Relaxed structures from a DFT study of an adlayer of IrCp on Ir(211)

They can include metastable forms and reference structures, such as a clean host or a free molecule. Learned potentials proposed many of the starting structures, and made any amorphous part.

A slab (C15H15Ir123), relaxed in rev-vdW-DF2 with the first 60 atoms held:
153
Lattice="13.643 0 0 -2.7286 13.3674 0 0 0 27.5" pbc="T T F"
Ir 6.822 0 6
Ir -0.273 1.337 6
Ir 6.276 2.674 6
Ir -0.819 4.01 6
Ir 5.73 5.347 6
Ir -1.364 6.684 6
Ir 5.184 8.02 6
Ir -1.91 9.357 6
Ir 4.639 10.694 6
Ir -2.456 12.031 6
Ir 2.183 0.446 6.788
Ir 8.732 1.782 6.788
Ir 1.637 3.119 6.788
Ir 8.186 4.456 6.788
Ir 1.091 5.792 6.788
Ir 7.64 7.129 6.788
Ir 0.546 8.466 6.788
Ir 7.094 9.803 6.788
Ir 0 11.139 6.788
Ir 6.549 12.476 6.788
Ir 11.187 0.891 7.575
Ir 4.093 2.228 7.575
Ir 10.642 3.565 7.575
Ir 3.547 4.901 7.575
Ir 10.096 6.238 7.575
Ir 3.002 7.575 7.575
Ir 9.55 8.912 7.575
Ir 2.456 10.248 7.575
Ir 9.004 11.585 7.575
Ir 1.91 12.922 7.575
Ir 0 0 8.363
Ir 6.549 1.337 8.363
Ir -0.546 2.674 8.363
Ir 6.003 4.01 8.363
Ir -1.091 5.347 8.363
Ir 5.457 6.684 8.363
Ir -1.637 8.02 8.363
Ir 4.912 9.357 8.363
Ir -2.183 10.694 8.363
Ir 4.366 12.031 8.363
Ir 9.004 0.446 9.151
Ir 1.91 1.782 9.151
Ir 8.459 3.119 9.151
Ir 1.364 4.456 9.151
Ir 7.913 5.792 9.151
Ir 0.819 7.129 9.151
Ir 7.367 8.466 9.151
Ir 0.273 9.803 9.151
Ir 6.822 11.139 9.151
Ir -0.273 12.476 9.151
Ir 4.366 0.891 9.938
Ir 10.914 2.228 9.938
Ir 3.82 3.565 9.938
Ir 10.369 4.901 9.938
Ir 3.274 6.238 9.938
Ir 9.823 7.575 9.938
Ir 2.729 8.912 9.938
Ir 9.277 10.248 9.938
Ir 2.183 11.585 9.938
Ir 8.732 12.922 9.938
Ir 13.356 1.324 10.705
Ir 6.249 2.67 10.699
Ir 12.793 4.004 10.727
Ir 5.708 5.342 10.719
Ir 12.261 6.69 10.703
Ir 5.158 8.022 10.704
Ir 11.708 9.352 10.718
Ir 4.616 10.681 10.703
Ir 11.162 12.027 10.717
Ir 4.064 13.364 10.723
Ir 2.15 0.441 11.462
Ir 8.685 1.77 11.473
Ir 1.595 3.108 11.472
Ir 8.138 4.449 11.474
Ir 1.044 5.783 11.472
Ir 7.597 7.118 11.467
Ir 0.512 8.463 11.461
Ir 7.057 9.796 11.458
Ir -0.034 11.133 11.459
Ir 6.505 12.472 11.469
Ir 10.628 3.562 12.236
Ir 3.515 4.897 12.246
Ir 1.902 12.918 12.238
Ir 11.173 0.897 12.272
Ir 4.106 2.23 12.276
Ir 10.085 6.229 12.271
Ir 3.006 7.568 12.263
Ir 9.555 8.917 12.256
Ir 2.462 10.259 12.262
Ir 9.015 11.586 12.258
Ir 13.637 0 13.127
Ir 5.444 6.707 13.145
Ir 11.982 8.011 13.117
Ir 4.913 9.357 13.124
Ir -2.177 10.695 13.144
Ir 4.367 12 13.149
Ir 6.557 1.36 13.175
Ir 13.099 2.656 13.16
Ir 6.018 3.995 13.171
Ir -1.086 5.372 13.168
Ir 8.982 0.434 13.828
Ir 1.912 1.761 13.792
Ir 8.482 3.123 13.805
Ir 1.353 4.441 13.817
Ir 7.889 5.796 13.82
Ir 0.8 7.163 13.791
Ir 7.364 8.479 13.79
Ir 0.25 9.793 13.785
Ir 6.826 11.127 13.791
Ir -0.281 12.479 13.787
Ir 4.3 0.861 14.523
Ir 10.853 2.212 14.521
Ir 3.759 3.56 14.523
Ir 10.305 4.893 14.522
Ir 3.187 6.231 14.515
Ir 9.73 7.57 14.506
Ir 2.627 8.896 14.506
Ir 9.191 10.23 14.509
Ir 2.093 11.562 14.512
Ir 8.648 12.89 14.506
Ir 12.709 3.983 15.408
Ir 5.605 5.368 15.411
Ir 3.99 13.296 15.404
H 1.707 4.49 16.717
H 7.796 6.958 16.712
H 9.378 0.137 16.768
H 5.333 11.14 16.917
C 8.32 0.01 16.985
H 0.59 2.039 17.034
C 0.666 4.293 16.958
H 7.901 4.279 16.957
C 6.956 6.314 16.965
H -0.24 6.36 17.026
C 0.079 2.993 17.139
C 7.008 4.882 17.109
C -0.362 5.285 17.134
H 5.236 7.756 17.117
C 4.899 12.124 17.081
C 7.374 1.068 17.218
H 7.596 2.129 17.19
C 5.611 6.738 17.186
C 5.698 4.419 17.442
C 3.528 12.405 17.392
C 6.1 0.467 17.478
C 12.336 3.183 17.453
C 12.065 4.597 17.45
C 4.829 5.565 17.473
H 2.742 11.668 17.535
H 5.399 3.39 17.615
H 11.104 5.067 17.644
H 5.17 0.987 17.692
H 11.617 2.392 17.651
H 3.766 5.555 17.7

A slab (C15H15Ir123), relaxed in rev-vdW-DF2 with the first 60 atoms held:
153
Lattice="13.643 0 0 -2.7286 13.3674 0 0 0 27.5" pbc="T T F"
Ir 6.822 0 6
Ir -0.273 1.337 6
Ir 6.276 2.674 6
Ir -0.819 4.01 6
Ir 5.73 5.347 6
Ir -1.364 6.684 6
Ir 5.184 8.02 6
Ir -1.91 9.357 6
Ir 4.639 10.694 6
Ir -2.456 12.031 6
Ir 2.183 0.446 6.788
Ir 8.732 1.782 6.788
Ir 1.637 3.119 6.788
Ir 8.186 4.456 6.788
Ir 1.091 5.792 6.788
Ir 7.64 7.129 6.788
Ir 0.546 8.466 6.788
Ir 7.094 9.803 6.788
Ir 0 11.139 6.788
Ir 6.549 12.476 6.788
Ir 11.187 0.891 7.575
Ir 4.093 2.228 7.575
Ir 10.642 3.565 7.575
Ir 3.547 4.901 7.575
Ir 10.096 6.238 7.575
Ir 3.002 7.575 7.575
Ir 9.55 8.912 7.575
Ir 2.456 10.248 7.575
Ir 9.004 11.585 7.575
Ir 1.91 12.922 7.575
Ir 0 0 8.363
Ir 6.549 1.337 8.363
Ir -0.546 2.674 8.363
Ir 6.003 4.01 8.363
Ir -1.091 5.347 8.363
Ir 5.457 6.684 8.363
Ir -1.637 8.02 8.363
Ir 4.912 9.357 8.363
Ir -2.183 10.694 8.363
Ir 4.366 12.031 8.363
Ir 9.004 0.446 9.151
Ir 1.91 1.782 9.151
Ir 8.459 3.119 9.151
Ir 1.364 4.456 9.151
Ir 7.913 5.792 9.151
Ir 0.819 7.129 9.151
Ir 7.367 8.466 9.151
Ir 0.273 9.803 9.151
Ir 6.822 11.139 9.151
Ir -0.273 12.476 9.151
Ir 4.366 0.891 9.938
Ir 10.914 2.228 9.938
Ir 3.82 3.565 9.938
Ir 10.369 4.901 9.938
Ir 3.274 6.238 9.938
Ir 9.823 7.575 9.938
Ir 2.729 8.912 9.938
Ir 9.277 10.248 9.938
Ir 2.183 11.585 9.938
Ir 8.732 12.922 9.938
Ir 13.342 1.333 10.723
Ir 6.262 2.661 10.705
Ir 12.798 4.006 10.699
Ir 5.698 5.341 10.727
Ir 12.257 6.678 10.719
Ir 5.166 8.027 10.703
Ir 11.706 9.359 10.703
Ir 4.613 10.689 10.719
Ir 11.165 12.018 10.703
Ir 4.068 13.364 10.717
Ir 2.139 0.441 11.468
Ir 8.699 1.778 11.462
Ir 1.591 3.107 11.473
Ir 8.144 4.444 11.472
Ir 1.044 5.786 11.475
Ir 7.592 7.12 11.472
Ir 0.503 8.454 11.469
Ir 7.061 9.8 11.461
Ir -0.037 11.132 11.458
Ir 6.515 12.469 11.459
Ir 11.18 0.889 12.238
Ir 3.534 4.899 12.236
Ir 10.063 6.235 12.246
Ir 4.079 2.233 12.272
Ir 10.654 3.567 12.276
Ir 2.991 7.566 12.272
Ir 9.555 8.905 12.262
Ir 2.46 10.253 12.256
Ir 9.011 11.596 12.262
Ir 1.921 12.923 12.259
Ir 6.544 1.336 13.127
Ir 11.992 8.043 13.142
Ir 4.887 9.348 13.117
Ir -2.181 10.692 13.124
Ir 4.372 12.032 13.144
Ir -0.536 2.696 13.176
Ir 6.005 3.992 13.16
Ir -1.077 5.331 13.171
Ir 5.463 6.709 13.168
Ir 10.916 13.336 13.15
Ir 8.998 0.449 13.788
Ir 1.89 1.77 13.824
Ir 8.461 3.098 13.792
Ir 1.387 4.461 13.806
Ir 7.9 5.776 13.816
Ir 0.793 7.13 13.826
Ir 7.349 8.5 13.79
Ir 0.27 9.815 13.792
Ir 6.799 11.13 13.786
Ir -0.269 12.462 13.79
Ir 4.282 0.86 14.506
Ir 10.85 2.199 14.523
Ir 3.758 3.547 14.522
Ir 10.306 4.896 14.523
Ir 3.213 6.229 14.522
Ir 9.732 7.569 14.515
Ir 2.635 8.908 14.507
Ir 9.175 10.234 14.506
Ir 2.097 11.567 14.509
Ir 8.644 12.9 14.512
Ir 13.269 1.265 15.408
Ir 5.617 5.32 15.408
Ir 12.151 6.706 15.406
H 2.254 0.728 16.744
H 8.281 5.709 16.721
H 1.099 7.383 16.759
H -0.891 9.219 16.847
C 1.218 0.959 16.983
H 1.222 3.203 16.99
C 7.23 5.566 16.959
C 0.054 7.177 16.977
H 6.433 7.678 17.004
C -0.997 8.154 17.042
C 0.663 2.28 17.128
H 7.035 3.319 17.059
C 6.254 6.612 17.124
H -2.469 12.295 17.105
C 0.171 0.008 17.182
C 6.575 4.301 17.151
C -0.515 5.885 17.245
H 0.025 4.945 17.252
C 12.917 2.148 17.438
C 5.003 5.994 17.445
C 11.432 7.47 17.374
C 12.607 0.742 17.454
C 5.2 4.567 17.458
C 11.729 6.066 17.495
H 10.457 7.934 17.503
H 11.63 0.308 17.648
H 12.208 2.954 17.602
H 4.068 6.515 17.632
H 4.439 3.817 17.661
H 11.014 5.283 17.736

A slab (C15H15Ir123), relaxed in rev-vdW-DF2 with the first 60 atoms held:
153
Lattice="13.643 0 0 -2.7286 13.3674 0 0 0 27.5" pbc="T T F"
Ir 6.822 0 6
Ir -0.273 1.337 6
Ir 6.276 2.674 6
Ir -0.819 4.01 6
Ir 5.73 5.347 6
Ir -1.364 6.684 6
Ir 5.184 8.02 6
Ir -1.91 9.357 6
Ir 4.639 10.694 6
Ir -2.456 12.031 6
Ir 2.183 0.446 6.788
Ir 8.732 1.782 6.788
Ir 1.637 3.119 6.788
Ir 8.186 4.456 6.788
Ir 1.091 5.792 6.788
Ir 7.64 7.129 6.788
Ir 0.546 8.466 6.788
Ir 7.094 9.803 6.788
Ir 0 11.139 6.788
Ir 6.549 12.476 6.788
Ir 11.187 0.891 7.575
Ir 4.093 2.228 7.575
Ir 10.642 3.565 7.575
Ir 3.547 4.901 7.575
Ir 10.096 6.238 7.575
Ir 3.002 7.575 7.575
Ir 9.55 8.912 7.575
Ir 2.456 10.248 7.575
Ir 9.004 11.585 7.575
Ir 1.91 12.922 7.575
Ir 0 0 8.363
Ir 6.549 1.337 8.363
Ir -0.546 2.674 8.363
Ir 6.003 4.01 8.363
Ir -1.091 5.347 8.363
Ir 5.457 6.684 8.363
Ir -1.637 8.02 8.363
Ir 4.912 9.357 8.363
Ir -2.183 10.694 8.363
Ir 4.366 12.031 8.363
Ir 9.004 0.446 9.151
Ir 1.91 1.782 9.151
Ir 8.459 3.119 9.151
Ir 1.364 4.456 9.151
Ir 7.913 5.792 9.151
Ir 0.819 7.129 9.151
Ir 7.367 8.466 9.151
Ir 0.273 9.803 9.151
Ir 6.822 11.139 9.151
Ir -0.273 12.476 9.151
Ir 4.366 0.891 9.938
Ir 10.914 2.228 9.938
Ir 3.82 3.565 9.938
Ir 10.369 4.901 9.938
Ir 3.274 6.238 9.938
Ir 9.823 7.575 9.938
Ir 2.729 8.912 9.938
Ir 9.277 10.248 9.938
Ir 2.183 11.585 9.938
Ir 8.732 12.922 9.938
Ir 13.346 1.324 10.705
Ir 6.253 2.661 10.708
Ir 12.793 4.007 10.723
Ir 5.71 5.344 10.721
Ir 12.263 6.68 10.693
Ir 5.156 8.024 10.711
Ir 11.703 9.349 10.724
Ir 4.622 10.691 10.713
Ir 11.162 12.036 10.703
Ir 4.068 13.36 10.718
Ir 2.149 0.443 11.458
Ir 8.696 1.772 11.461
Ir 1.592 3.111 11.466
Ir 8.142 4.454 11.474
Ir 1.044 5.782 11.472
Ir 7.598 7.116 11.474
Ir 0.501 8.458 11.475
Ir 7.058 9.799 11.462
Ir -0.046 11.129 11.468
Ir 6.516 12.47 11.459
Ir 10.633 3.561 12.237
Ir 3.516 4.896 12.244
Ir 9.537 8.913 12.236
Ir 11.192 0.9 12.263
Ir 4.102 2.239 12.264
Ir 10.092 6.238 12.284
Ir 3.008 7.569 12.267
Ir 2.44 10.249 12.265
Ir 9.012 11.58 12.263
Ir 1.914 12.923 12.256
Ir 6.555 1.341 13.137
Ir 4.912 9.356 13.136
Ir 4.338 12.022 13.126
Ir 10.907 13.361 13.118
Ir -0.527 2.651 13.16
Ir 6.009 3.987 13.155
Ir -1.082 5.372 13.177
Ir 5.45 6.706 13.156
Ir 12.002 8.005 13.163
Ir -2.182 10.72 13.152
Ir 8.982 0.426 13.786
Ir 1.917 1.762 13.791
Ir 8.472 3.105 13.792
Ir 1.356 4.447 13.817
Ir 7.891 5.788 13.824
Ir 0.829 7.136 13.802
Ir 7.369 8.482 13.794
Ir 0.251 9.796 13.825
Ir 6.789 11.148 13.784
Ir -0.278 12.503 13.792
Ir 4.285 0.869 14.51
Ir 10.837 2.201 14.513
Ir 3.758 3.549 14.519
Ir 10.311 4.871 14.52
Ir 3.208 6.223 14.524
Ir 9.751 7.579 14.523
Ir 2.644 8.901 14.511
Ir 9.187 10.243 14.515
Ir 2.089 11.575 14.505
Ir 8.623 12.9 14.503
Ir 12.709 3.942 15.416
Ir 5.63 5.322 15.4
Ir 11.607 9.377 15.407
H 1.674 3.255 16.714
H 8.276 5.73 16.736
H 0.534 10.14 16.767
H 0.815 5.801 16.947
H -1.528 11.897 16.869
C 0.662 3.559 16.976
C 7.223 5.581 16.966
H 6.411 7.688 16.999
C -0.503 9.894 16.978
H 13.216 1.599 17.146
H 7.043 3.332 17.071
C 0.2 4.918 17.107
C 6.24 6.62 17.119
C -1.591 10.827 17.054
C -0.443 2.685 17.204
C 6.576 4.311 17.155
H -0.44 7.66 17.229
C -1.02 8.577 17.235
C 5.196 4.568 17.448
C 12.453 4.884 17.437
C 4.989 5.994 17.429
C 10.866 10.092 17.381
C 12.048 3.503 17.478
C 11.219 8.7 17.492
H 9.874 10.516 17.516
H 4.441 3.813 17.648
H 11.804 5.739 17.599
H 4.049 6.51 17.605
H 11.048 3.138 17.692
H 10.529 7.893 17.725

A slab (C15H15Ir123), relaxed in rev-vdW-DF2 with the first 60 atoms held:
153
Lattice="13.643 0 0 -2.7286 13.3674 0 0 0 27.5" pbc="T T F"
Ir 6.822 0 6
Ir -0.273 1.337 6
Ir 6.276 2.674 6
Ir -0.819 4.01 6
Ir 5.73 5.347 6
Ir -1.364 6.684 6
Ir 5.184 8.02 6
Ir -1.91 9.357 6
Ir 4.639 10.694 6
Ir -2.456 12.031 6
Ir 2.183 0.446 6.788
Ir 8.732 1.782 6.788
Ir 1.637 3.119 6.788
Ir 8.186 4.456 6.788
Ir 1.091 5.792 6.788
Ir 7.64 7.129 6.788
Ir 0.546 8.466 6.788
Ir 7.094 9.803 6.788
Ir 0 11.139 6.788
Ir 6.549 12.476 6.788
Ir 11.187 0.891 7.575
Ir 4.093 2.228 7.575
Ir 10.642 3.565 7.575
Ir 3.547 4.901 7.575
Ir 10.096 6.238 7.575
Ir 3.002 7.575 7.575
Ir 9.55 8.912 7.575
Ir 2.456 10.248 7.575
Ir 9.004 11.585 7.575
Ir 1.91 12.922 7.575
Ir 0 0 8.363
Ir 6.549 1.337 8.363
Ir -0.546 2.674 8.363
Ir 6.003 4.01 8.363
Ir -1.091 5.347 8.363
Ir 5.457 6.684 8.363
Ir -1.637 8.02 8.363
Ir 4.912 9.357 8.363
Ir -2.183 10.694 8.363
Ir 4.366 12.031 8.363
Ir 9.004 0.446 9.151
Ir 1.91 1.782 9.151
Ir 8.459 3.119 9.151
Ir 1.364 4.456 9.151
Ir 7.913 5.792 9.151
Ir 0.819 7.129 9.151
Ir 7.367 8.466 9.151
Ir 0.273 9.803 9.151
Ir 6.822 11.139 9.151
Ir -0.273 12.476 9.151
Ir 4.366 0.891 9.938
Ir 10.914 2.228 9.938
Ir 3.82 3.565 9.938
Ir 10.369 4.901 9.938
Ir 3.274 6.238 9.938
Ir 9.823 7.575 9.938
Ir 2.729 8.912 9.938
Ir 9.277 10.248 9.938
Ir 2.183 11.585 9.938
Ir 8.732 12.922 9.938
Ir 13.339 1.331 10.727
Ir 6.254 2.668 10.719
Ir 12.806 4.016 10.703
Ir 5.703 5.349 10.704
Ir 12.254 6.679 10.718
Ir 5.162 8.007 10.703
Ir 11.708 9.354 10.717
Ir 4.61 10.691 10.723
Ir 11.173 12.018 10.705
Ir 4.066 13.363 10.699
Ir 2.141 0.434 11.472
Ir 8.684 1.776 11.475
Ir 1.59 3.11 11.472
Ir 8.143 4.445 11.467
Ir 1.058 5.79 11.461
Ir 7.603 7.123 11.458
Ir 0.512 8.459 11.459
Ir 7.051 9.799 11.469
Ir -0.033 11.135 11.463
Ir 6.502 12.465 11.473
Ir 11.174 0.889 12.236
Ir 4.061 2.224 12.246
Ir 2.448 10.245 12.238
Ir 10.631 3.555 12.271
Ir 3.552 4.894 12.263
Ir 10.101 6.243 12.256
Ir 3.008 7.585 12.261
Ir 9.561 8.913 12.259
Ir 8.991 11.591 12.273
Ir 1.923 12.924 12.277
Ir 5.989 4.034 13.144
Ir 12.528 5.338 13.117
Ir 5.458 6.683 13.124
Ir -1.632 8.022 13.144
Ir 4.913 9.327 13.147
Ir 11.454 10.694 13.127
Ir 6.564 1.322 13.171
Ir -0.54 2.699 13.168
Ir 4.374 12.055 13.176
Ir 10.917 13.35 13.16
Ir 9.027 0.45 13.805
Ir 1.899 1.767 13.816
Ir 8.434 3.123 13.821
Ir 1.346 4.489 13.79
Ir 7.909 5.806 13.791
Ir 0.796 7.12 13.785
Ir 7.371 8.454 13.791
Ir 0.265 9.806 13.787
Ir 6.799 11.129 13.829
Ir -0.271 12.455 13.792
Ir 4.305 0.887 14.523
Ir 10.852 2.22 14.522
Ir 3.732 3.557 14.515
Ir 10.276 4.897 14.506
Ir 3.172 6.223 14.506
Ir 9.737 7.557 14.509
Ir 2.638 8.888 14.512
Ir 9.193 10.217 14.507
Ir 2.118 11.555 14.524
Ir 8.671 12.906 14.521
Ir 13.256 1.311 15.408
Ir 6.151 2.695 15.41
Ir 4.537 10.621 15.404
H 2.276 1.703 16.718
H 8.429 4.158 16.714
H 7.154 11.056 16.79
H 6.093 8.566 16.856
H 8.353 1.484 16.989
C 1.225 1.562 16.959
C 7.545 3.575 16.962
H 0.423 3.672 17
C 5.556 9.492 17.049
C 6.115 10.815 16.996
C 7.5 2.145 17.126
C 0.247 2.605 17.122
H 5.924 5.131 17.072
H -1.693 12.682 17.062
C 0.573 0.295 17.152
C 6.229 4.091 17.161
C 5.063 11.758 17.258
H 5.168 12.837 17.272
C 12.64 1.985 17.444
C 4.164 9.616 17.362
C 12.841 0.558 17.46
C 6.158 1.776 17.454
C 5.367 2.98 17.461
H 3.461 8.795 17.476
C 3.857 11.018 17.485
H 5.788 0.771 17.64
H 11.704 2.505 17.629
H 4.304 3.044 17.676
H 2.878 11.434 17.708
H 9.353 13.176 17.665

A slab (C20H20Ir124), relaxed in rev-vdW-DF2 with the first 60 atoms held:
164
Lattice="13.643 0 0 -2.7286 13.3674 0 0 0 27.5" pbc="T T F"
Ir 6.822 0 6
Ir -0.273 1.337 6
Ir 6.276 2.674 6
Ir -0.819 4.01 6
Ir 5.73 5.347 6
Ir -1.364 6.684 6
Ir 5.184 8.02 6
Ir -1.91 9.357 6
Ir 4.639 10.694 6
Ir -2.456 12.031 6
Ir 2.183 0.446 6.788
Ir 8.732 1.782 6.788
Ir 1.637 3.119 6.788
Ir 8.186 4.456 6.788
Ir 1.091 5.792 6.788
Ir 7.64 7.129 6.788
Ir 0.546 8.466 6.788
Ir 7.094 9.803 6.788
Ir 0 11.139 6.788
Ir 6.549 12.476 6.788
Ir 11.187 0.891 7.575
Ir 4.093 2.228 7.575
Ir 10.642 3.565 7.575
Ir 3.547 4.901 7.575
Ir 10.096 6.238 7.575
Ir 3.002 7.575 7.575
Ir 9.55 8.912 7.575
Ir 2.456 10.248 7.575
Ir 9.004 11.585 7.575
Ir 1.91 12.922 7.575
Ir 0 0 8.363
Ir 6.549 1.337 8.363
Ir -0.546 2.674 8.363
Ir 6.003 4.01 8.363
Ir -1.091 5.347 8.363
Ir 5.457 6.684 8.363
Ir -1.637 8.02 8.363
Ir 4.912 9.357 8.363
Ir -2.183 10.694 8.363
Ir 4.366 12.031 8.363
Ir 9.004 0.446 9.151
Ir 1.91 1.782 9.151
Ir 8.459 3.119 9.151
Ir 1.364 4.456 9.151
Ir 7.913 5.792 9.151
Ir 0.819 7.129 9.151
Ir 7.367 8.466 9.151
Ir 0.273 9.803 9.151
Ir 6.822 11.139 9.151
Ir -0.273 12.476 9.151
Ir 4.366 0.891 9.938
Ir 10.914 2.228 9.938
Ir 3.82 3.565 9.938
Ir 10.369 4.901 9.938
Ir 3.274 6.238 9.938
Ir 9.823 7.575 9.938
Ir 2.729 8.912 9.938
Ir 9.277 10.248 9.938
Ir 2.183 11.585 9.938
Ir 8.732 12.922 9.938
Ir 13.36 1.324 10.698
Ir 6.248 2.672 10.71
Ir 12.798 4.005 10.719
Ir 5.708 5.343 10.698
Ir 12.259 6.681 10.699
Ir 5.155 8.013 10.711
Ir 11.706 9.355 10.722
Ir 4.615 10.689 10.699
Ir 11.171 12.038 10.697
Ir 4.061 13.363 10.705
Ir 2.156 0.438 11.463
Ir 8.701 1.768 11.48
Ir 1.598 3.109 11.473
Ir 8.157 4.453 11.46
Ir 1.049 5.786 11.479
Ir 7.611 7.12 11.46
Ir 0.506 8.464 11.48
Ir 7.057 9.806 11.478
Ir -0.035 11.132 11.476
Ir 6.505 12.469 11.506
Ir 10.639 3.56 12.233
Ir 9.549 8.913 12.233
Ir 11.189 0.893 12.257
Ir 4.095 2.235 12.264
Ir 3.525 4.896 12.314
Ir 10.115 6.24 12.272
Ir 3.003 7.571 12.268
Ir 2.424 10.231 12.297
Ir 9.008 11.584 12.258
Ir 1.891 12.928 12.283
Ir 13.629 0.004 13.132
Ir 6.567 1.362 13.076
Ir 13.091 2.656 13.148
Ir 6.017 4.009 13.094
Ir 5.469 6.691 13.091
Ir 4.937 9.343 13.073
Ir 4.353 12.028 13.14
Ir -1.088 5.356 13.174
Ir -1.624 7.992 13.174
Ir 11.453 10.72 13.155
Ir 1.902 1.76 13.781
Ir 8.465 3.158 13.786
Ir 1.331 4.442 13.822
Ir 7.9 5.79 13.786
Ir 0.825 7.13 13.797
Ir 7.393 8.435 13.782
Ir 0.233 9.799 13.824
Ir -0.304 12.495 13.793
Ir 8.973 0.449 13.899
Ir 6.795 11.123 13.893
Ir 10.817 2.208 14.507
Ir 3.78 3.592 14.535
Ir 10.311 4.885 14.527
Ir 3.253 6.188 14.538
Ir 9.763 7.566 14.523
Ir 9.186 10.229 14.505
Ir 2.113 11.576 14.536
Ir 8.623 12.899 14.506
Ir 4.286 0.885 14.625
Ir 2.663 8.884 14.637
Ir 6.695 0.006 15.364
Ir 12.713 3.927 15.414
Ir 11.6 9.38 15.409
Ir 4.536 10.65 15.36
H 6.08 8.251 16.12
H 7.14 2.811 16.17
C 3.822 7.955 16.241
C 4.946 2.191 16.252
C 6.43 2.016 16.404
C 5.119 8.7 16.374
H 4.493 3.184 16.527
H 3.802 6.863 16.514
H 0.349 10.607 16.714
C 4.354 0.95 16.761
H 0.661 1.836 16.75
H 1.699 4.345 16.785
C 2.8 8.858 16.777
C 0.122 2.749 16.999
C 0.666 4.079 16.995
H -0.061 7.96 17.049
C -0.6 10.137 16.964
H -2.035 11.873 16.991
C -1.854 10.808 17.122
H 3.374 0.901 17.241
C -0.82 8.727 17.16
C 5.494 0.13 17.255
C 6.7 0.92 17.292
C 12.375 2.842 17.334
C -0.394 4.995 17.312
H 1.913 8.502 17.304
C 4.953 9.808 17.274
C 3.533 10.059 17.265
H 11.684 2.006 17.416
H -0.304 6.071 17.391
C 10.798 9.815 17.433
C 12.053 4.233 17.517
C 11.442 8.527 17.468
H 9.743 10.005 17.608
H 10.954 7.576 17.665
H 11.073 4.63 17.768
H 7.593 0.754 17.894
H 5.72 10.31 17.861
H 3.05 10.808 17.886
H 2.605 12.607 17.856
